Relaxed surfaces of Au3LiAg3 (Cmmm)

Miller indices refer to the conventional cell with roughly a = 4.1 Å, b = 28.6 Å, c = 4.1 Å. A slab's termination, or an adsorbate's site, needn't be the most stable one. Unless it was free, the lattice is the bulk crystal's, which may come from another functional.

A (010) slab with CO2H added as an adsorbate (Ag12Au12CHLi4O2), relaxed in r2SCAN with the first 20 atoms held:
32
Lattice="4.0182 4.034 0 -4.0182 4.034 0 0 0 26.75" pbc="T T F"
Au 0 2.017 5.992
Au -2.009 4.034 5.993
Au 2.009 4.034 5.993
Au 0 6.051 5.992
Li 0 0 7.9
Li 0 4.034 7.9
Ag -2.009 2.017 7.972
Ag 2.009 2.017 7.972
Au 0 2.017 9.995
Au -2.009 4.034 9.995
Au 2.009 4.034 9.995
Au 0 6.051 9.995
Li 0 0 12.044
Ag -2.009 2.017 12.019
Ag 2.009 2.017 12.019
Li 0 4.034 12.044
Au 0 2.017 14.038
Au -2.009 4.034 14.041
Au 2.009 4.034 14.041
Au 0 6.051 14.038
Ag 0.011 0.027 16.209
Ag -1.998 2.018 16.184
Ag 1.997 2.009 16.184
Ag -0.003 4.021 16.184
Ag 2.006 4.034 18.242
Ag -0.01 6.063 18.198
Ag -2.017 4.031 18.271
Ag 0.041 1.978 18.356
C -0.391 2.744 20.343
O -1.248 3.612 20.491
H 0.86 1.622 21.216
O 0.215 2.302 21.454

A (010) slab with CO2H added as an adsorbate (Ag12Au12CHLi4O2), relaxed in r2SCAN with the first 20 atoms held:
32
Lattice="4.0182 4.034 0 -4.0182 4.034 0 0 0 26.75" pbc="T T F"
Ag 0 2.017 6.012
Ag -2.009 4.034 6.011
Ag 2.009 4.034 6.011
Ag 0 6.051 6.012
Ag 0 0 8.063
Ag -2.009 2.017 8.078
Ag 2.009 2.017 8.078
Ag 0 4.034 8.063
Au 0 2.017 10.212
Au -2.009 4.034 10.209
Au 2.009 4.034 10.209
Au 0 6.051 10.212
Li 0 0 12.206
Ag -2.009 2.017 12.231
Ag 2.009 2.017 12.231
Li 0 4.034 12.206
Au 0 2.017 14.255
Au -2.009 4.034 14.255
Au 2.009 4.034 14.255
Au 0 6.051 14.255
Ag -1.922 2.01 16.281
Ag 1.911 2.021 16.29
Li 0.008 4.074 16.313
Li 0.015 8.019 16.311
Au -2.002 4.029 18.2
Au 2.042 4.042 18.231
Au 0.007 6.045 18.194
Au 0.068 2.017 18.476
C -0.561 2.207 20.481
O -1.401 3.009 20.801
H 0.679 0.85 20.978
O 0.025 1.431 21.394

A (010) slab with CO2H added as an adsorbate (Ag12Au12CHLi4O2), relaxed in r2SCAN with the first 20 atoms held:
32
Lattice="4.0182 4.034 0 -4.0182 4.034 0 0 0 26.75" pbc="T T F"
Au 0 2.017 5.992
Au -2.009 4.034 5.993
Au 2.009 4.034 5.993
Au 0 6.051 5.992
Li 0 0 7.9
Li 0 4.034 7.9
Ag -2.009 2.017 7.972
Ag 2.009 2.017 7.972
Au 0 2.017 9.995
Au -2.009 4.034 9.995
Au 2.009 4.034 9.995
Au 0 6.051 9.995
Li 0 0 12.044
Ag -2.009 2.017 12.019
Ag 2.009 2.017 12.019
Li 0 4.034 12.044
Au 0 2.017 14.038
Au -2.009 4.034 14.041
Au 2.009 4.034 14.041
Au 0 6.051 14.038
Ag -0.001 0 16.165
Ag -2.01 2.017 16.165
Ag 2.008 2.017 16.2
Ag -0.003 4.032 16.223
Ag 1.989 4.026 18.248
Ag -0.008 6.036 18.248
Ag 0.008 2.033 18.252
Ag -1.991 4.045 18.252
O -0.774 0.826 20.184
O -3.197 3.26 20.185
C 4.012 4.029 20.737
H 3.95 3.969 21.839

A (010) slab with CO2H added as an adsorbate (Ag12Au12CHLi4O2), relaxed in r2SCAN with the first 20 atoms held:
32
Lattice="4.0182 4.034 0 -4.0182 4.034 0 0 0 26.75" pbc="T T F"
Au 0 2.017 5.992
Au -2.009 4.034 5.993
Au 2.009 4.034 5.993
Au 0 6.051 5.992
Li 0 0 7.9
Li 0 4.034 7.9
Ag -2.009 2.017 7.972
Ag 2.009 2.017 7.972
Au 0 2.017 9.995
Au -2.009 4.034 9.995
Au 2.009 4.034 9.995
Au 0 6.051 9.995
Li 0 0 12.044
Ag -2.009 2.017 12.019
Ag 2.009 2.017 12.019
Li 0 4.034 12.044
Au 0 2.017 14.038
Au -2.009 4.034 14.041
Au 2.009 4.034 14.041
Au 0 6.051 14.038
Ag -0.004 0.004 16.177
Ag -2.002 2.011 16.219
Ag 2.007 2.02 16.16
Ag 0 4.034 16.206
Ag -2.008 4.02 18.24
Ag 0.017 6.051 18.239
Ag -0.02 2.035 18.264
Ag 1.989 4.053 18.265
O 1.104 1.324 20.198
O 2.703 2.921 20.197
C -1.999 6.04 20.726
H -1.757 5.8 21.778
